Relaxed structures from a DFT study of Ni on Al's site at the antiphase boundary on (110) in IrAl (Pm-3m)

They can include metastable forms and reference structures, such as a clean host or a free molecule. Learned potentials proposed many of the starting structures, and made any amorphous part.

A guest at one site (Al65Ir66Ni, net moment 1.4 μB), relaxed in r2SCAN:
132
Lattice="0 8.4674 0 -8.9811 0 0 -1.4968 0.7234 23.4705" pbc="T T T"
Ir -8.978 1.732 0.927
Ir -5.984 1.732 0.927
Ir -2.99 1.732 0.926
Al -7.481 3.849 0.936
Al -4.487 3.849 0.935
Al -1.494 3.849 0.936
Ir -8.978 5.966 0.927
Ir -5.984 5.967 0.927
Ir -2.991 5.966 0.927
Al -7.481 8.082 0.937
Al -4.487 8.082 0.937
Al -1.494 8.082 0.937
Ir -8.978 3.848 3.034
Ir -5.984 3.849 3.034
Ir -2.991 3.849 3.034
Ir -8.978 8.081 3.037
Ir -5.984 8.082 3.037
Ir -2.991 8.082 3.037
Al -7.481 1.73 3.059
Al -4.488 1.73 3.058
Al -1.495 1.73 3.058
Al -7.481 5.964 3.06
Al -4.488 5.965 3.06
Al -1.494 5.964 3.06
Ir -8.979 1.725 5.14
Ir -5.984 1.726 5.144
Ir -2.992 1.725 5.144
Ir -8.979 5.958 5.145
Ir -5.985 5.96 5.145
Ir -2.991 5.96 5.145
Al -7.48 3.841 5.181
Al -4.488 3.841 5.182
Al -1.495 3.841 5.181
Al -7.481 8.074 5.186
Al -4.488 8.075 5.193
Al -1.495 8.074 5.187
Ir -8.979 3.827 7.238
Ir -5.984 3.827 7.244
Ir -2.992 3.827 7.244
Ir -8.979 8.061 7.248
Al -7.477 1.714 7.312
Al -4.488 1.712 7.327
Al -1.499 1.714 7.311
Al -7.482 5.951 7.322
Al -4.488 5.95 7.322
Al -1.494 5.951 7.322
Ir -5.989 8.061 7.254
Ir -2.988 8.061 7.254
Ir -8.98 1.646 9.329
Ir -5.994 1.591 9.373
Ir -2.981 1.592 9.373
Al -7.473 3.762 9.446
Al -4.488 3.753 9.45
Al -1.503 3.763 9.446
Ir -8.978 5.831 9.369
Ir -5.984 5.832 9.365
Ir -2.991 5.833 9.365
Al -7.516 8.002 9.498
Al -4.487 7.99 9.461
Al -1.461 8.002 9.497
Ni -8.973 0.447 11.563
Al -6.016 0.449 11.663
Al -2.956 0.45 11.663
Ir -7.498 2.601 11.722
Ir -4.487 2.608 11.729
Ir -1.475 2.604 11.72
Al -8.976 4.683 11.655
Al -5.99 4.685 11.655
Al -2.981 4.686 11.655
Ir -4.486 6.842 11.734
Ir -7.483 6.823 11.759
Ir -1.487 6.825 11.758
Al -8.977 2.447 13.766
Al -5.991 2.476 13.774
Al -2.981 2.475 13.773
Al -8.977 6.724 13.791
Al -5.981 6.708 13.786
Al -2.991 6.708 13.785
Ir -7.481 4.594 13.858
Ir -4.486 4.595 13.855
Ir -1.491 4.594 13.858
Ir -7.474 8.825 13.862
Ir -4.486 8.835 13.852
Ir -1.497 8.825 13.86
Al -8.977 4.578 15.917
Al -5.983 4.579 15.918
Al -2.989 4.579 15.918
Al -8.977 8.814 15.914
Al -5.989 8.814 15.91
Al -2.982 8.814 15.908
Ir -7.481 2.466 15.958
Ir -4.486 2.461 15.955
Ir -1.49 2.466 15.957
Ir -7.48 6.688 15.965
Ir -4.486 6.697 15.958
Ir -1.491 6.688 15.964
Al -8.977 2.456 18.041
Al -5.983 2.456 18.039
Al -2.989 2.456 18.038
Al -8.977 6.689 18.044
Al -5.983 6.69 18.043
Al -2.989 6.69 18.042
Ir -7.479 4.571 18.07
Ir -4.486 4.572 18.067
Ir -1.493 4.57 18.07
Ir -7.48 8.806 18.065
Ir -4.486 8.806 18.062
Ir -1.493 8.806 18.065
Ir -7.48 2.453 20.175
Ir -4.487 2.454 20.174
Ir -1.493 2.453 20.175
Al -8.977 4.571 20.165
Al -5.983 4.571 20.165
Al -2.99 4.571 20.165
Ir -7.48 6.688 20.176
Ir -4.487 6.688 20.175
Ir -1.493 6.688 20.176
Al -8.977 8.805 20.164
Al -5.983 8.805 20.163
Al -2.99 8.805 20.163
Al -8.977 2.455 22.285
Al -5.984 2.455 22.285
Al -2.99 2.454 22.285
Ir -7.481 4.572 22.286
Ir -4.487 4.572 22.286
Ir -1.493 4.572 22.286
Al -8.977 6.689 22.286
Al -5.984 6.689 22.286
Al -2.99 6.689 22.286
Ir -7.48 8.806 22.286
Ir -4.487 8.805 22.286
Ir -1.493 8.806 22.286

A guest at one site (Al65Ir66Ni, net moment 1.3 μB), relaxed in r2SCAN:
132
Lattice="0 8.4674 0 -8.9811 0 0 -1.4968 0.7234 23.4705" pbc="T T T"
Ir -8.978 1.734 0.926
Ir -5.984 1.733 0.926
Ir -2.99 1.733 0.926
Al -7.481 3.849 0.934
Al -4.487 3.849 0.934
Al -1.494 3.849 0.934
Ir -8.978 5.967 0.926
Ir -5.984 5.967 0.927
Ir -2.99 5.967 0.926
Al -7.481 8.084 0.935
Al -4.487 8.084 0.934
Al -1.494 8.083 0.934
Ir -8.978 3.848 3.035
Ir -5.984 3.848 3.035
Ir -2.991 3.847 3.035
Ir -8.978 8.082 3.034
Ir -5.984 8.081 3.035
Ir -2.991 8.081 3.035
Al -7.481 1.73 3.058
Al -4.487 1.73 3.058
Al -1.494 1.729 3.058
Al -7.481 5.963 3.058
Al -4.487 5.964 3.058
Al -1.493 5.963 3.058
Ir -8.978 1.723 5.142
Ir -5.984 1.723 5.143
Ir -2.992 1.723 5.143
Ir -8.978 5.957 5.143
Ir -5.984 5.957 5.143
Ir -2.99 5.957 5.144
Al -7.481 3.838 5.183
Al -4.487 3.838 5.183
Al -1.494 3.838 5.183
Al -7.481 8.072 5.183
Al -4.487 8.073 5.184
Al -1.494 8.073 5.183
Ir -8.978 3.821 7.245
Ir -5.984 3.82 7.245
Ir -2.99 3.82 7.245
Ir -8.978 8.055 7.246
Ir -5.984 8.057 7.248
Ir -2.991 8.057 7.249
Al -7.482 1.709 7.317
Al -4.487 1.709 7.33
Al -1.493 1.709 7.318
Al -7.481 5.942 7.322
Al -4.487 5.943 7.317
Al -1.494 5.942 7.322
Ir -8.979 1.586 9.369
Ir -6 1.593 9.377
Ir -2.975 1.594 9.378
Ir -8.978 5.817 9.371
Ir -5.98 5.819 9.366
Ir -2.994 5.821 9.366
Al -7.481 3.744 9.457
Al -4.487 3.74 9.454
Al -1.494 3.745 9.455
Al -7.485 7.976 9.455
Al -4.488 7.985 9.451
Al -1.491 7.977 9.455
Al -8.976 0.46 11.681
Al -5.991 0.452 11.659
Al -2.982 0.452 11.66
Ir -7.487 2.607 11.742
Ir -4.487 2.603 11.748
Ir -1.484 2.606 11.738
Al -8.976 4.683 11.669
Al -5.981 4.683 11.655
Al -2.991 4.683 11.656
Ir -7.479 6.837 11.727
Ir -4.488 6.843 11.735
Ir -1.493 6.837 11.727
Ni -8.978 2.488 13.786
Al -6 2.479 13.79
Al -2.973 2.479 13.789
Ir -7.475 4.597 13.846
Ir -1.499 4.597 13.845
Al -8.977 6.712 13.785
Al -5.997 6.715 13.787
Al -2.977 6.715 13.786
Ir -4.487 4.606 13.855
Ir -7.478 8.833 13.854
Ir -4.486 8.834 13.856
Ir -1.495 8.833 13.853
Al -8.977 4.563 15.895
Al -5.989 4.586 15.917
Al -2.985 4.586 15.916
Al -8.977 8.836 15.903
Al -5.986 8.816 15.918
Al -2.987 8.816 15.918
Ir -7.474 2.463 15.955
Ir -4.486 2.468 15.956
Ir -1.499 2.463 15.954
Ir -7.484 6.699 15.963
Ir -4.487 6.7 15.957
Ir -1.49 6.698 15.963
Al -8.977 2.461 18.032
Al -5.989 2.46 18.033
Al -2.984 2.46 18.033
Al -8.977 6.694 18.039
Al -5.984 6.694 18.04
Al -2.99 6.694 18.04
Ir -7.482 4.58 18.069
Ir -4.487 4.576 18.065
Ir -1.491 4.58 18.068
Ir -7.482 8.806 18.07
Ir -4.487 8.81 18.066
Ir -1.491 8.806 18.07
Ir -7.48 2.458 20.174
Ir -4.487 2.457 20.171
Ir -1.493 2.458 20.174
Al -8.977 4.574 20.163
Al -5.984 4.574 20.161
Al -2.989 4.574 20.161
Ir -7.481 6.691 20.178
Ir -4.487 6.691 20.175
Ir -1.493 6.691 20.178
Al -8.977 8.809 20.163
Al -5.984 8.809 20.162
Al -2.989 8.809 20.162
Al -8.978 2.457 22.283
Al -5.983 2.457 22.282
Al -2.991 2.457 22.282
Ir -7.48 4.574 22.286
Ir -4.487 4.574 22.285
Ir -1.493 4.574 22.286
Al -8.978 6.691 22.285
Al -5.984 6.691 22.284
Al -2.99 6.691 22.284
Ir -7.48 8.809 22.287
Ir -4.487 8.808 22.285
Ir -1.494 8.809 22.287

A guest at one site (Al65Ir66Ni, net moment 1.4 μB), relaxed in r2SCAN:
132
Lattice="0 8.4674 0 -8.9811 0 0 -1.4968 0.7234 23.4705" pbc="T T T"
Ir -8.978 1.733 0.927
Ir -5.984 1.733 0.927
Ir -2.99 1.733 0.925
Al -7.481 3.849 0.934
Al -4.487 3.849 0.933
Al -1.493 3.849 0.933
Ir -8.978 5.967 0.927
Ir -5.984 5.967 0.927
Ir -2.99 5.967 0.925
Al -7.481 8.083 0.933
Al -4.487 8.083 0.932
Al -1.494 8.083 0.932
Ir -8.978 3.847 3.034
Ir -5.984 3.847 3.034
Ir -2.991 3.847 3.034
Ir -8.978 8.081 3.034
Ir -5.984 8.081 3.034
Ir -2.991 8.081 3.034
Al -7.481 1.729 3.056
Al -4.487 1.729 3.056
Al -1.494 1.729 3.056
Al -7.481 5.963 3.056
Al -4.487 5.963 3.056
Al -1.494 5.963 3.056
Ir -8.978 1.722 5.142
Ir -5.985 1.722 5.142
Ir -2.991 1.722 5.142
Ir -8.978 5.956 5.142
Ir -5.984 5.956 5.142
Ir -2.991 5.956 5.142
Al -7.481 3.838 5.181
Al -4.488 3.837 5.181
Al -1.494 3.838 5.181
Al -7.481 8.072 5.181
Al -4.488 8.071 5.181
Al -1.494 8.072 5.181
Ir -8.979 3.82 7.243
Ir -5.985 3.82 7.244
Ir -2.991 3.82 7.244
Ir -8.978 8.055 7.244
Ir -5.985 8.054 7.245
Ir -2.991 8.054 7.244
Al -7.481 1.708 7.319
Al -4.488 1.707 7.318
Al -1.494 1.708 7.319
Al -7.481 5.942 7.317
Al -4.487 5.942 7.318
Al -1.494 5.942 7.318
Ir -8.978 1.586 9.369
Ir -5.984 1.586 9.368
Ir -2.991 1.587 9.369
Ir -8.978 5.821 9.365
Ir -5.985 5.819 9.366
Ir -2.99 5.82 9.366
Al -7.483 3.743 9.452
Al -4.488 3.743 9.451
Al -1.493 3.744 9.452
Al -7.481 7.978 9.454
Al -4.488 7.978 9.456
Al -1.495 7.978 9.454
Al -8.976 0.446 11.662
Al -5.99 0.449 11.669
Al -2.982 0.449 11.668
Ir -7.484 2.606 11.733
Ir -4.486 2.602 11.735
Ir -1.488 2.606 11.732
Al -8.976 4.685 11.66
Al -5.984 4.682 11.658
Al -2.988 4.682 11.658
Ir -7.479 6.834 11.732
Ir -4.487 6.837 11.737
Ir -1.492 6.834 11.732
Al -8.977 2.471 13.805
Al -5.986 2.483 13.788
Al -2.987 2.483 13.787
Ir -7.481 4.606 13.845
Ir -1.491 4.606 13.844
Al -8.977 6.733 13.804
Al -5.986 6.718 13.789
Al -2.986 6.718 13.789
Ir -4.486 4.605 13.856
Ir -7.481 8.84 13.855
Ir -4.486 8.838 13.861
Ir -1.491 8.839 13.853
Al -8.977 4.585 15.919
Al -5.996 4.587 15.92
Al -2.976 4.587 15.921
Ni -8.978 8.821 15.943
Al -6.006 8.82 15.924
Al -2.966 8.82 15.924
Ir -7.471 2.473 15.952
Ir -4.487 2.471 15.957
Ir -1.502 2.474 15.951
Ir -7.473 6.697 15.953
Ir -4.486 6.701 15.957
Ir -1.499 6.697 15.953
Al -8.977 2.438 18.017
Al -5.988 2.461 18.039
Al -2.985 2.461 18.039
Al -8.977 6.714 18.021
Al -5.986 6.693 18.039
Al -2.986 6.693 18.039
Ir -7.484 4.577 18.075
Ir -4.487 4.576 18.067
Ir -1.489 4.577 18.075
Ir -7.472 8.808 18.077
Ir -4.486 8.811 18.063
Ir -1.5 8.808 18.077
Ir -7.482 2.461 20.18
Ir -4.487 2.457 20.175
Ir -1.491 2.462 20.18
Al -8.977 4.575 20.161
Al -5.984 4.575 20.162
Al -2.989 4.575 20.162
Ir -7.482 6.687 20.181
Ir -4.487 6.691 20.175
Ir -1.492 6.687 20.181
Al -8.977 8.808 20.159
Al -5.987 8.809 20.157
Al -2.986 8.808 20.156
Al -8.978 2.457 22.283
Al -5.984 2.456 22.281
Al -2.989 2.456 22.281
Ir -7.481 4.574 22.291
Ir -4.487 4.574 22.287
Ir -1.493 4.574 22.291
Al -8.977 6.691 22.283
Al -5.984 6.691 22.281
Al -2.989 6.691 22.281
Ir -7.48 8.808 22.287
Ir -4.487 8.807 22.283
Ir -1.493 8.808 22.287

A guest at one site (Al65Ir66Ni, net moment 1.1 μB), relaxed in r2SCAN:
132
Lattice="0 8.4674 0 -8.9811 0 0 -1.4968 0.7234 23.4705" pbc="T T T"
Ir -8.975 1.737 0.931
Ir -5.985 1.736 0.931
Ir -2.99 1.733 0.926
Al -7.481 3.849 0.93
Al -4.487 3.849 0.931
Al -1.492 3.849 0.931
Ir -8.975 5.962 0.931
Ir -5.985 5.963 0.932
Ir -2.989 5.966 0.926
Al -7.481 8.082 0.928
Al -4.49 8.082 0.923
Al -1.488 8.082 0.921
Ir -8.977 3.847 3.038
Ir -5.984 3.846 3.038
Ir -2.99 3.846 3.034
Ir -8.978 8.08 3.034
Ir -5.984 8.08 3.035
Ir -2.99 8.08 3.03
Al -7.481 1.728 3.054
Al -4.488 1.728 3.051
Al -1.493 1.728 3.051
Al -7.481 5.962 3.054
Al -4.488 5.963 3.051
Al -1.493 5.963 3.051
Ir -8.979 1.721 5.142
Ir -5.984 1.721 5.143
Ir -2.991 1.721 5.14
Ir -8.979 5.955 5.143
Ir -5.984 5.955 5.142
Ir -2.991 5.955 5.14
Al -7.482 3.837 5.179
Al -4.488 3.837 5.178
Al -1.494 3.837 5.178
Al -7.481 8.071 5.177
Al -4.487 8.071 5.176
Al -1.494 8.071 5.176
Ir -8.979 3.819 7.244
Ir -5.984 3.819 7.244
Ir -2.991 3.819 7.242
Ir -8.979 8.053 7.243
Ir -5.984 8.053 7.243
Ir -2.991 8.053 7.242
Al -7.482 1.707 7.315
Al -4.487 1.707 7.314
Al -1.494 1.707 7.315
Al -7.482 5.941 7.315
Al -4.487 5.941 7.314
Al -1.494 5.941 7.315
Ir -8.978 1.587 9.366
Ir -5.984 1.587 9.365
Ir -2.991 1.587 9.365
Al -7.482 3.743 9.449
Al -4.488 3.742 9.449
Al -1.495 3.743 9.449
Ir -8.978 5.821 9.366
Ir -5.984 5.821 9.365
Ir -2.991 5.821 9.365
Al -7.482 7.977 9.449
Al -4.488 7.976 9.449
Al -1.494 7.977 9.45
Al -8.976 0.449 11.657
Al -5.982 0.449 11.658
Al -2.99 0.449 11.658
Ir -7.479 2.604 11.736
Ir -4.487 2.603 11.739
Ir -1.494 2.604 11.736
Al -8.976 4.682 11.656
Al -5.983 4.683 11.656
Al -2.989 4.683 11.656
Ir -7.48 6.838 11.736
Ir -4.486 6.837 11.739
Ir -1.493 6.838 11.737
Al -8.977 2.484 13.789
Al -5.984 2.484 13.792
Al -2.989 2.483 13.792
Al -8.977 6.719 13.789
Al -5.984 6.719 13.792
Al -2.989 6.719 13.792
Ir -7.48 4.605 13.854
Ir -4.486 4.605 13.858
Ir -1.493 4.606 13.854
Ir -7.479 8.84 13.858
Ir -4.487 8.839 13.864
Ir -1.493 8.84 13.857
Al -8.977 4.588 15.927
Al -5.984 4.588 15.926
Al -2.989 4.588 15.926
Al -8.977 8.822 15.929
Al -5.989 8.822 15.937
Al -2.986 8.822 15.934
Ir -7.483 2.474 15.955
Ir -4.487 2.47 15.96
Ir -1.491 2.473 15.954
Ir -7.482 6.7 15.953
Ir -4.486 6.703 15.96
Ir -1.491 6.7 15.954
Al -5.988 2.461 18.05
Al -2.987 2.461 18.049
Al -5.986 6.696 18.049
Al -2.987 6.695 18.049
Al -8.977 2.439 18.07
Ir -7.485 4.578 18.056
Ir -4.487 4.577 18.066
Ir -1.49 4.577 18.055
Al -8.977 6.717 18.069
Ir -7.475 8.809 18.056
Ir -4.487 8.811 18.073
Ir -1.499 8.811 18.056
Ir -7.471 2.47 20.176
Ir -4.487 2.458 20.175
Ir -1.503 2.467 20.173
Al -8.977 4.574 20.166
Al -5.995 4.574 20.166
Al -2.978 4.576 20.166
Ir -7.472 6.681 20.175
Ir -4.486 6.691 20.175
Ir -1.501 6.679 20.172
Ni -8.977 8.809 20.171
Al -6.013 8.809 20.166
Al -2.96 8.808 20.167
Al -8.977 2.433 22.259
Al -5.986 2.457 22.281
Al -2.987 2.457 22.28
Ir -7.484 4.574 22.298
Ir -4.486 4.574 22.288
Ir -1.488 4.574 22.296
Al -8.978 6.714 22.259
Al -5.986 6.69 22.281
Al -2.986 6.691 22.28
Ir -7.472 8.806 22.298
Ir -4.486 8.807 22.281
Ir -1.5 8.808 22.299

A guest at one site (Al65Ir66Ni, net moment 1.1 μB), relaxed in r2SCAN:
132
Lattice="0 8.4674 0 -8.9811 0 0 -1.4968 0.7234 23.4705" pbc="T T T"
Ir -8.983 1.735 0.939
Ir -5.976 1.732 0.938
Ir -2.99 1.733 0.921
Al -7.481 3.827 0.909
Al -4.49 3.849 0.93
Al -1.49 3.849 0.93
Ir -8.973 5.966 0.937
Ir -5.987 5.967 0.939
Ir -2.99 5.967 0.928
Al -7.481 8.106 0.908
Al -4.49 8.083 0.93
Al -1.489 8.084 0.93
Al -7.481 1.728 3.05
Al -4.491 1.728 3.045
Al -1.488 1.728 3.042
Ir -5.986 3.85 3.039
Ir -2.99 3.847 3.034
Ir -8.976 3.851 3.04
Ir -8.975 8.076 3.039
Ir -5.986 8.076 3.039
Ir -2.99 8.08 3.033
Al -7.481 5.962 3.052
Al -4.487 5.962 3.053
Al -1.493 5.962 3.052
Ir -8.979 1.721 5.143
Ir -5.984 1.721 5.143
Ir -2.991 1.721 5.137
Ir -8.978 5.955 5.146
Ir -5.985 5.954 5.146
Ir -2.991 5.954 5.142
Al -7.481 3.836 5.177
Al -4.488 3.836 5.174
Al -1.493 3.836 5.174
Al -7.481 8.071 5.176
Al -4.488 8.071 5.174
Al -1.493 8.071 5.174
Ir -8.979 3.818 7.244
Ir -5.984 3.818 7.244
Ir -2.991 3.819 7.242
Ir -8.979 8.053 7.244
Ir -5.984 8.053 7.244
Ir -2.991 8.053 7.241
Al -7.482 1.706 7.313
Al -4.487 1.706 7.311
Al -1.494 1.706 7.312
Al -7.482 5.94 7.314
Al -4.488 5.94 7.313
Al -1.493 5.94 7.313
Ir -8.978 1.587 9.365
Ir -5.984 1.586 9.364
Ir -2.991 1.587 9.364
Al -7.482 3.742 9.447
Al -4.488 3.742 9.447
Al -1.495 3.742 9.447
Ir -8.979 5.82 9.366
Ir -5.984 5.82 9.365
Ir -2.991 5.821 9.364
Al -7.482 7.976 9.447
Al -4.488 7.975 9.447
Al -1.495 7.976 9.447
Al -8.976 0.449 11.655
Al -5.982 0.449 11.654
Al -2.989 0.449 11.655
Ir -7.48 2.604 11.736
Ir -4.486 2.604 11.738
Ir -1.493 2.604 11.737
Al -8.976 4.682 11.655
Al -5.982 4.682 11.655
Al -2.989 4.683 11.655
Ir -7.48 6.837 11.736
Ir -4.486 6.837 11.738
Ir -1.493 6.838 11.737
Al -8.977 2.484 13.789
Al -5.983 2.484 13.79
Al -2.99 2.484 13.791
Al -8.977 6.718 13.787
Al -5.984 6.718 13.789
Al -2.989 6.718 13.789
Ir -7.479 4.605 13.858
Ir -4.486 4.605 13.86
Ir -1.493 4.605 13.858
Ir -7.479 8.84 13.858
Ir -4.486 8.839 13.86
Ir -1.493 8.84 13.857
Al -8.977 4.587 15.925
Al -5.984 4.587 15.928
Al -2.989 4.587 15.928
Al -8.977 8.822 15.925
Al -5.984 8.822 15.927
Al -2.989 8.822 15.927
Ir -7.48 2.47 15.959
Ir -4.487 2.47 15.965
Ir -1.493 2.47 15.959
Ir -7.48 6.703 15.956
Ir -4.486 6.704 15.96
Ir -1.492 6.704 15.956
Al -5.984 6.696 18.049
Al -2.99 6.696 18.049
Al -8.977 2.463 18.052
Al -5.989 2.462 18.06
Al -2.987 2.462 18.057
Ir -7.483 4.582 18.063
Ir -4.487 4.578 18.068
Ir -1.491 4.582 18.062
Al -8.977 6.696 18.05
Ir -7.482 8.807 18.062
Ir -4.487 8.811 18.068
Ir -1.491 8.808 18.062
Ir -7.475 2.456 20.163
Ir -4.487 2.458 20.181
Ir -1.501 2.458 20.163
Al -8.977 4.552 20.193
Al -5.988 4.574 20.172
Al -2.987 4.575 20.172
Ir -7.485 6.692 20.165
Ir -4.487 6.691 20.174
Ir -1.49 6.691 20.163
Al -8.977 8.831 20.192
Al -5.987 8.809 20.172
Al -2.987 8.809 20.171
Ni -8.977 2.457 22.286
Al -6.015 2.458 22.285
Al -2.959 2.456 22.287
Ir -7.472 4.587 22.288
Ir -4.487 4.574 22.286
Ir -1.503 4.585 22.285
Al -8.977 6.691 22.286
Al -5.995 6.689 22.286
Al -2.979 6.692 22.286
Ir -7.471 8.797 22.287
Ir -4.487 8.807 22.286
Ir -1.502 8.794 22.284
